Relaxed surfaces of Y5Gd3O12 (R-3)

Miller indices refer to the conventional cell with roughly a = 15.1 Å, c = 9.2 Å. A slab's termination, or an adsorbate's site, needn't be the most stable one. Unless it was free, the lattice is the bulk crystal's, which may come from another functional.

A (0001) slab (24 Gd, 96 O and 40 Y atoms), relaxed in r2SCAN:
160
Lattice="15.0863 0 0 7.5431 13.0651 0 0 0 26.7411" pbc="T T F"
O 15.065 2.108 7.768
O 9.38 12.029 7.768
O 20.814 11.992 7.768
O 11.283 1.957 8.072
O 3.596 2.315 8.072
O 7.75 8.793 8.072
O 7.721 2.211 8.198
O 5.597 5.273 8.198
O 9.311 5.581 8.198
O 17.165 5.204 8.27
O 11.01 8.663 8.27
O 17.084 12.263 8.27
Y 0 0 8.488
Gd 5.627 3.023 8.552
Gd 9.655 3.362 8.552
Gd 7.348 6.681 8.552
Y 3.411 0.178 8.672
Y 13.226 2.865 8.672
Y 5.992 10.022 8.672
Y 7.641 0.087 8.847
Y 16.727 3.108 8.822
Y 3.798 6.405 8.847
Y 11.191 6.574 8.847
Y 9.414 10.09 8.822
Y 19.117 12.932 8.822
Gd 15.401 6.329 9.036
Gd 12.867 9.628 9.036
Gd 16.991 10.173 9.036
O 13.375 7.369 9.182
O 17.103 7.899 9.182
O 14.78 10.862 9.182
O 5.53 0.747 9.446
O 11.675 4.416 9.446
O 5.425 7.903 9.446
O 14.748 4.26 9.624
O 19.109 10.643 9.624
O 11.401 11.228 9.624
O 1.75 0.956 9.805
O 13.383 1.038 9.805
O 7.496 11.071 9.805
O 9.275 3.269 10.761
O 5.737 3.398 10.761
O 7.618 6.398 10.761
O 7.867 0.109 11.023
O 3.704 6.197 11.023
O 11.058 6.759 11.023
O 17.138 3.565 11.154
O 9.605 9.506 11.154
O 18.516 13.059 11.154
O 15.363 6.561 11.259
O 13.087 9.545 11.259
O 16.809 10.024 11.259
Y 5.89 1.23 11.614
Y 11.076 4.486 11.614
Y 5.663 7.349 11.614
Gd 13.206 7.292 11.649
Gd 17.255 7.79 11.649
Gd 14.799 11.048 11.649
Y 15.118 4.314 11.835
Y 7.543 4.355 11.804
Y 11.263 10.88 11.835
Y 18.877 10.936 11.835
Gd 12.956 0.932 11.995
Gd 1.873 1.379 11.995
Y 9.465 1.376 12.024
Y 4.002 4.18 12.024
Y 9.162 7.509 12.024
Gd 7.801 10.754 11.995
O 14.847 2.163 12.371
O 20.876 11.777 12.371
O 9.536 12.191 12.371
O 13.047 5.152 12.52
O 19.187 8.723 12.52
O 13.025 12.255 12.52
O 4.038 1.958 12.631
O 11.372 2.518 12.631
O 7.22 8.589 12.631
O 7.472 2.332 12.875
O 9.331 5.305 12.875
O 5.826 5.428 12.875
O 16.803 7.637 13.866
O 13.299 7.76 13.866
O 15.157 10.733 13.866
O 15.409 4.476 14.11
O 11.258 10.547 14.11
O 18.592 11.107 14.11
O 9.605 0.81 14.221
O 3.442 4.342 14.221
O 9.583 7.913 14.221
O 13.094 0.874 14.37
O 1.753 1.289 14.37
O 7.782 10.903 14.37
Gd 14.828 2.311 14.746
Y 13.468 5.556 14.717
Y 18.627 8.885 14.717
Y 13.164 11.689 14.717
Gd 20.757 11.686 14.746
Gd 9.674 12.133 14.746
Y 3.752 2.129 14.907
Y 11.366 2.185 14.907
Y 15.086 8.71 14.937
Y 7.511 8.751 14.907
Gd 7.831 2.017 15.092
Gd 5.374 5.275 15.092
Y 16.966 5.716 15.128
Gd 9.424 5.773 15.092
Y 11.553 8.58 15.128
Y 16.74 11.835 15.128
O 5.82 3.041 15.482
O 9.542 3.52 15.482
O 7.267 6.504 15.482
O 4.113 0.006 15.587
O 13.025 3.559 15.587
O 5.491 9.5 15.587
O 11.571 6.307 15.718
O 18.925 6.868 15.718
O 14.762 12.956 15.718
O 15.011 6.668 15.981
O 16.892 9.666 15.981
O 13.355 9.796 15.981
O 15.133 1.994 16.936
O 9.247 12.028 16.936
O 20.879 12.109 16.936
O 11.228 1.837 17.118
O 3.52 2.423 17.118
O 7.881 8.805 17.118
O 17.204 5.162 17.295
O 10.955 8.65 17.295
O 17.1 12.318 17.295
O 7.849 2.203 17.559
O 5.526 5.166 17.559
O 9.254 5.696 17.559
Gd 5.638 2.892 17.705
Gd 9.763 3.437 17.705
Gd 7.228 6.736 17.705
Y 3.513 0.133 17.92
Y 13.215 2.975 17.92
Y 11.439 6.492 17.894
Y 18.831 6.66 17.894
Y 5.902 9.957 17.92
Y 14.989 12.978 17.894
Y 16.637 3.044 18.069
Y 9.403 10.2 18.069
Y 19.218 12.887 18.069
Gd 15.281 6.384 18.19
Gd 12.975 9.704 18.19
Gd 17.003 10.042 18.19
Y 0 0 18.253
O 5.546 0.802 18.471
O 11.619 4.402 18.471
O 13.318 7.484 18.543
O 17.032 7.791 18.543
O 5.465 7.861 18.471
O 14.909 10.855 18.543
O 14.879 4.272 18.67
O 19.033 10.75 18.67
O 11.346 11.108 18.67
O 13.25 1.036 18.974
O 1.815 1.073 18.974
O 7.565 10.957 18.974

A (40-41) slab (24 Gd, 96 O and 40 Y atoms), relaxed in r2SCAN:
160
Lattice="15.0863 0 0 7.5431 13.1112 0 0 0 26.7756" pbc="T T F"
O 3.724 4.472 7.792
O 5.576 7.645 7.788
O 17.059 7.632 7.791
O 7.414 4.218 8.062
O 15.02 4.57 8.115
O 9.386 1.273 8.236
O 11.549 4.341 8.246
O 19.122 10.929 8.156
O 13.052 0.97 8.28
O 5.818 1.292 8.273
O 13.281 7.423 8.261
O 7.291 10.975 8.315
Y 18.858 6.575 8.547
Y 13.428 3.17 8.61
Gd 9.445 3.524 8.571
Gd 7.212 6.407 8.631
Y 18.651 13.001 8.626
Y 16.987 3.69 8.709
Gd 17.318 9.651 8.677
Gd 5.419 3.432 8.808
Gd 15.323 6.697 8.837
Y 22.517 13.077 8.85
Y 7.565 0.137 8.872
Y 11.428 6.484 8.879
Y 5.666 9.572 8.865
Y 4.1 0.212 9.116
Gd 13.184 9.494 9.08
Y 9.106 10.036 9.122
O 10.971 8.793 9.242
O 13.312 11.758 9.248
O 9.665 12.264 9.203
O 15.43 2.124 9.425
O 9.344 5.805 9.444
O 16.75 11.793 9.467
O 3.404 2.259 9.642
O 7.658 8.432 9.644
O 15.311 9.029 9.644
O 5.55 5.631 9.814
O 17.16 5.504 9.87
O 18.814 8.582 9.855
O 11.355 0.175 10.792
O 9.522 3.152 10.781
O 13.039 3.312 10.778
O 7.443 0.322 11.048
O 22.416 12.877 11.02
O 11.671 6.514 11.06
O 5.79 3.017 11.168
O 14.771 6.587 11.21
O 5.824 10.098 11.185
O 13.005 9.634 11.305
O 9.33 10.104 11.306
O 11.63 13.102 11.3
Gd 14.866 2.081 11.631
Gd 9.666 5.351 11.649
Y 16.965 12.31 11.643
Y 11.02 8.609 11.668
Y 13.478 11.851 11.661
Gd 9.469 12.36 11.669
Y 11.314 2.208 11.846
Y 15.121 8.714 11.848
Y 3.799 2.257 11.858
Y 7.489 8.748 11.858
Gd 7.757 2.371 12.048
Gd 5.613 5.206 12.015
Y 13.247 5.2 12.046
Y 16.733 5.66 12.03
Y 19.121 8.884 12.027
Gd 20.473 12.137 12.02
O 3.499 4.414 12.408
O 5.743 7.45 12.405
O 17.14 7.86 12.377
O 1.769 1.393 12.532
O 9.265 7.425 12.531
O 15.389 10.929 12.496
O 15.178 4.089 12.642
O 18.505 11.014 12.63
O 7.768 4.631 12.657
O 9.603 1.113 12.927
O 13.101 1.259 12.893
O 11.267 4.229 12.918
O 13.026 12.044 13.849
O 11.362 8.928 13.857
O 9.528 11.898 13.882
O 4.125 2.143 14.145
O 14.861 8.526 14.118
O 7.452 9.069 14.134
O 13.365 5.732 14.245
O 20.86 11.764 14.243
O 7.24 2.228 14.28
O 5.489 5.298 14.399
O 16.887 5.707 14.371
O 19.13 8.743 14.367
Y 3.509 4.273 14.75
Y 5.897 7.498 14.746
Y 9.383 7.957 14.729
Gd 14.872 10.787 14.728
Gd 2.156 1.02 14.756
Gd 17.016 7.952 14.761
Y 7.508 4.443 14.928
Y 15.141 4.41 14.917
Y 11.316 10.949 14.93
Y 18.831 10.9 14.918
Y 5.665 0.847 15.133
Gd 13.16 0.798 15.107
Y 9.151 1.307 15.115
Y 11.61 4.549 15.108
Gd 12.964 7.806 15.127
Gd 7.763 11.076 15.145
O 10.999 0.054 15.475
O 13.3 3.053 15.469
O 9.625 3.523 15.471
O 16.805 3.059 15.59
O 7.858 6.57 15.565
O 16.839 10.14 15.607
O 10.958 6.643 15.716
O 15.186 12.834 15.727
O 0.214 0.28 15.755
O 9.591 9.845 15.998
O 13.107 10.005 15.994
O 11.274 12.982 15.984
O 3.816 4.575 16.921
O 5.47 7.653 16.906
O 17.079 7.527 16.962
O 7.319 4.128 17.132
O 14.971 4.725 17.132
O 19.225 10.899 17.134
O 5.88 1.364 17.308
O 13.285 7.353 17.332
O 7.2 11.034 17.35
O 9.317 1.398 17.526
O 11.658 4.365 17.533
O 12.965 0.893 17.571
Y 13.524 3.121 17.654
Gd 9.445 3.664 17.696
Y 18.529 12.945 17.66
Y 0.113 0.08 17.926
Y 16.964 3.585 17.912
Gd 7.306 6.46 17.94
Y 11.201 6.674 17.897
Y 15.064 13.02 17.904
Gd 17.211 9.725 17.968
Gd 5.311 3.506 18.1
Gd 15.417 6.75 18.145
Y 5.642 9.467 18.067
Y 3.978 0.156 18.151
Y 18.858 6.582 18.23
Gd 13.184 9.633 18.205
Y 9.201 9.987 18.166
O 15.339 2.181 18.46
O 9.349 5.734 18.513
O 11.08 8.816 18.53
O 13.244 11.884 18.54
O 16.811 11.866 18.502
O 9.577 12.187 18.496
O 3.508 2.228 18.621
O 7.609 8.587 18.661
O 15.215 8.94 18.714
O 5.571 5.525 18.985
O 17.053 5.512 18.988
O 18.906 8.685 18.984

A (10-11) slab (12 Gd, 48 O and 20 Y atoms), relaxed in r2SCAN with the first 33 atoms held:
80
Lattice="9.2425 0 0 -3.07 8.7177 0 0 0 29.1682" pbc="T T F"
O 2.37 0.308 11.686
Y 4.621 0 11.773
Y -1.535 4.359 11.773
O 3.802 8.41 11.86
Gd 1.363 2.33 12.019
O 0.744 4.62 12.011
O -2.209 6.508 12.084
Gd 7.497 1.238 13.438
O 3.946 5.711 13.526
O 0.909 7.356 13.5
O 5.132 1.318 13.594
Y 4.821 3.553 13.663
Gd -1.322 7.888 13.672
O 0.497 1.087 13.844
O 2.607 3.14 13.778
O 7.147 3.481 13.813
Y 1.745 5.302 13.915
O 7.146 0.02 15.333
O 6.888 6.609 15.253
Y 1.75 8.565 15.307
O 0.461 4.206 15.447
Y 1.535 2.168 15.554
Y 4.621 6.527 15.554
O 2.609 0.13 15.662
O 5.166 4.315 15.776
Y 7.493 4.488 15.802
O 2.354 6.444 15.856
Y -1.745 7.752 17.194
O 5.166 0.855 17.295
O 0.463 1.196 17.331
O 2.573 3.249 17.264
Y 7.491 0.783 17.446
Gd 1.322 5.166 17.437
O 3.767 2.264 7.757
O 0.934 4.417 7.819
Y -1.235 4.175 7.947
O 3.371 8.288 7.967
Y 1.617 2.241 8.118
O 5.834 4.685 8.059
Y 4.624 6.556 8.156
O 2.106 0.073 8.317
Y 4.38 0.241 8.313
O -0.721 2.184 8.354
Y 4.501 3.437 9.479
O 3.602 5.574 9.738
O 5.66 7.609 9.678
Gd 7.482 0.818 9.778
O -0.955 5.231 9.77
Y 1.365 5.194 9.867
O 5.263 1.37 10.011
O 2.261 3.048 10.035
O 1.02 7.409 9.997
Gd -1.306 7.519 10.088
O 8.375 2.193 11.443
O 5.433 4.103 11.515
Gd 4.827 6.381 11.565
O 7.166 3.008 17.504
Gd 4.837 3.092 17.641
O -0.905 5.688 17.601
O 5.283 7.312 17.619
O -0.712 8.482 19.035
Gd 1.716 2.048 19.084
O 2.174 6.57 19.071
O 5.448 4.604 19.302
O 0.723 4.043 19.414
Y -1.503 4.326 19.418
Y 1.542 8.714 19.371
O 6.903 0.251 19.566
O 3.951 2.155 19.693
Gd 4.447 6.647 19.7
Gd 1.307 5.693 20.94
O -0.973 5.798 20.894
O 0.83 1.328 21.009
O 6.971 2.89 21.095
Gd 4.842 3.525 21.101
Y -1.325 7.902 21.062
Y 8.029 0.967 21.264
O 3.463 5.189 21.316
O 5.676 7.614 21.257
O 0.911 7.882 21.332

A (11-20) slab (12 Gd, 48 O and 20 Y atoms), relaxed in r2SCAN with the first 33 atoms held:
80
Lattice="9.2425 0 0 -3.1026 8.7408 0 0 0 29.1397" pbc="T T F"
O 3.533 8.58 11.725
Y 1.535 2.185 11.775
O 5.677 4.531 11.825
Y 4.605 6.556 11.775
Y 4.421 0.146 12.025
O -1.007 8.72 12.038
O -0.744 2.11 12.119
Gd 4.433 3.415 13.406
O -1.04 5.285 13.492
O 5.679 7.67 13.484
Gd 1.325 5.19 13.64
O 3.567 5.618 13.567
Y 7.498 0.804 13.664
O 0.974 7.441 13.744
O 5.296 1.346 13.824
O 2.209 2.994 13.79
Y -1.353 7.505 13.907
O 8.333 2.193 15.233
O 5.44 4.141 15.323
Gd 4.818 6.43 15.312
Y 4.621 0 15.546
O 2.354 0.302 15.467
Y -1.551 4.37 15.546
O 3.786 8.439 15.626
Gd 1.322 2.311 15.78
O 0.7 4.6 15.769
O -2.193 6.547 15.859
Y 7.493 1.236 17.186
O 5.166 1.3 17.349
O 3.931 5.747 17.302
O 0.844 7.394 17.269
Y -1.358 7.936 17.428
Gd 4.815 3.551 17.452
O 2.166 6.628 7.774
O -0.762 8.564 7.832
Gd 1.817 1.978 7.915
O 5.622 4.91 7.999
O 0.596 3.885 8.07
Y 7.672 4.33 8.196
Y 1.504 8.668 8.165
O 6.802 0.198 8.323
Gd 4.31 6.692 8.277
O 3.874 2.154 8.4
Y 1.323 5.523 9.499
O 7.012 3.026 9.731
O 0.889 1.36 9.769
Y 4.807 3.585 9.802
O -0.995 5.624 9.784
Gd -1.377 7.893 9.894
O 3.534 5.456 10.012
O 5.63 7.501 10.011
Gd 7.859 0.915 10.119
O 0.978 7.775 10.086
O 3.824 2.272 11.423
O 0.978 4.387 11.497
Y -1.343 4.206 11.571
O 2.577 3.131 17.522
O 0.469 1.066 17.595
O 7.195 3.476 17.629
Gd 1.722 5.31 17.641
O 7.125 0 19.025
O 6.845 6.655 19.02
Y 1.684 8.59 19.064
O 0.488 4.201 19.277
O 2.594 0.13 19.361
Y 1.561 2.136 19.401
Y 4.588 6.554 19.362
O 5.154 4.338 19.571
Y 7.505 4.501 19.677
O 2.309 6.47 19.703
O 5.117 0.978 20.93
O 0.381 1.133 20.892
Gd -1.858 7.754 20.896
Y 1.309 5.133 21.024
Gd 7.492 0.786 21.077
O 2.647 3.398 21.058
Y 4.818 3.021 21.238
O 7.016 3.031 21.215
O -0.684 5.881 21.275
O 5.199 7.392 21.309

A (11-20) slab (12 Gd, 48 O and 20 Y atoms), relaxed in r2SCAN with the first 33 atoms held:
80
Lattice="9.2425 0 0 -3.1026 8.7408 0 0 0 29.1794" pbc="T T F"
O 5.424 4.673 11.727
Y 4.621 0 11.806
Y -1.551 4.37 11.806
O 0.716 4.068 11.886
O 6.872 0.23 12.029
Gd 4.392 6.681 12.04
O 3.979 2.177 12.119
Y 1.32 5.606 13.446
O 7.016 3.024 13.529
O 0.861 1.377 13.563
O -1.006 5.671 13.609
Y 4.815 3.566 13.688
Gd -1.357 7.921 13.712
O 5.643 7.493 13.786
Gd 7.879 0.955 13.946
O 3.531 5.441 13.869
O 1.008 7.826 13.86
O 3.814 2.26 15.233
Y -1.351 4.225 15.328
O 0.974 4.391 15.315
O 3.533 8.58 15.528
Y 1.535 2.185 15.578
O 5.677 4.531 15.628
Y 4.605 6.556 15.578
Y 4.421 0.146 15.828
O -1.007 8.72 15.841
O -0.744 2.11 15.923
Gd 4.433 3.415 17.21
O -1.04 5.285 17.296
O 5.679 7.67 17.287
Gd 1.325 5.19 17.444
O 3.567 5.618 17.37
Y 7.498 0.804 17.468
O 7.071 0.006 7.832
O 6.809 6.595 7.774
O 2.751 0.354 8.024
O 0.287 3.94 8.048
Y 1.807 8.528 7.988
Y 1.598 2.252 8.203
Y 4.656 6.565 8.166
O 5.168 4.412 8.391
Y 7.45 4.592 8.358
O 2.31 6.535 8.444
Gd -1.666 7.819 9.483
O 2.607 3.307 9.747
O 5.163 0.9 9.789
O 0.556 1.255 9.77
Y 1.298 5.174 9.846
Gd 7.528 0.84 9.88
O 7.138 3.074 10.045
O -0.888 5.727 10.045
O 5.317 7.401 10.063
Y 4.85 3.165 10.152
O 2.153 6.551 11.479
Gd 1.764 2.049 11.61
O -0.734 8.513 11.557
O 0.964 7.432 17.539
O 5.298 1.339 17.62
O 2.195 2.974 17.625
Y -1.338 7.498 17.666
O 8.317 2.236 19.042
O 5.449 4.176 19.095
Gd 4.8 6.461 19.12
O 2.367 0.284 19.279
Y -1.546 4.392 19.383
O 3.802 8.457 19.412
Y 1.565 8.726 19.434
O 0.729 4.629 19.589
Gd 1.347 2.314 19.691
O -2.197 6.564 19.7
O 5.237 1.448 20.918
Y 7.483 1.368 20.886
O 3.859 5.743 21.03
Y -1.342 7.964 21.042
Gd 4.848 3.569 21.144
O 0.741 7.317 21.101
O 0.34 0.818 21.288
O 2.57 3.252 21.269
O 7.136 3.522 21.342
Gd 1.808 5.351 21.352

A (10-11) slab (12 Gd, 48 O and 20 Y atoms), relaxed in r2SCAN with the first 33 atoms held:
80
Lattice="9.2425 0 0 -3.07 8.7177 0 0 0 29.1521" pbc="T T F"
O 0.461 4.206 11.674
Y 1.535 2.168 11.782
Y 4.621 6.527 11.782
O 2.609 0.13 11.89
O 5.166 4.315 12.004
Y 7.493 4.488 12.03
O 2.354 6.444 12.084
Y -1.745 7.752 13.421
O 5.166 0.855 13.523
O 2.573 3.249 13.492
O 0.463 1.196 13.559
Y 7.491 0.783 13.674
O 7.18 3.017 13.742
Gd 1.322 5.166 13.664
O -0.909 5.698 13.837
O 5.296 7.342 13.811
Gd 4.815 3.098 13.899
Gd 1.707 2.005 15.317
O 2.209 6.546 15.253
O -0.744 8.434 15.326
O 5.44 4.644 15.477
Y 7.691 4.336 15.564
Y 1.535 8.695 15.564
O 0.7 4.028 15.651
O 6.884 0.238 15.802
Gd 4.433 6.666 15.81
O 3.931 2.126 15.874
Gd 1.325 5.574 17.228
O 0.844 1.329 17.317
O 7.049 2.974 17.29
O -1.04 5.654 17.385
Gd 4.818 3.506 17.463
Y -1.351 7.889 17.454
O 8.379 2.269 7.761
O 5.402 4.147 7.841
Gd 4.865 6.298 7.897
O 2.555 0.548 7.976
O 3.678 8.227 8.039
Y 7.685 4.294 8.162
Y 1.528 8.692 8.203
Gd 1.274 2.344 8.287
O 0.642 4.582 8.367
O 6.924 6.492 8.375
Gd 7.504 1.15 9.501
O 0.903 7.361 9.734
O 5.146 1.274 9.807
O 3.965 5.7 9.767
Gd -1.339 7.906 9.804
Y 4.802 3.522 9.888
O 0.497 1.108 10.017
O 2.596 3.145 10.035
O 7.125 3.419 10.072
Y 1.718 5.265 10.13
O 7.151 0.015 11.542
O 6.898 6.62 11.463
Y 1.759 8.549 11.581
O 3.579 5.428 17.634
O 5.682 7.489 17.562
O 0.995 7.84 17.632
Y 7.898 0.904 17.672
O 3.729 2.236 19.055
Y -1.388 4.179 19.094
O 0.943 4.305 19.059
O 3.571 8.543 19.287
Y 1.489 2.118 19.391
O 5.671 4.436 19.441
Y 4.65 6.462 19.442
O -1.018 8.613 19.579
Y 4.408 0.097 19.68
O 8.46 2.046 19.693
Y 4.259 3.339 20.888
O 3.447 5.428 20.901
O -0.994 5.259 20.995
Gd 7.445 0.753 21.09
Y 1.337 5.092 21.062
O 5.711 7.693 21.086
O 0.904 7.306 21.193
O 5.41 1.503 21.293
O 2.101 2.987 21.332
Gd -1.325 7.324 21.321
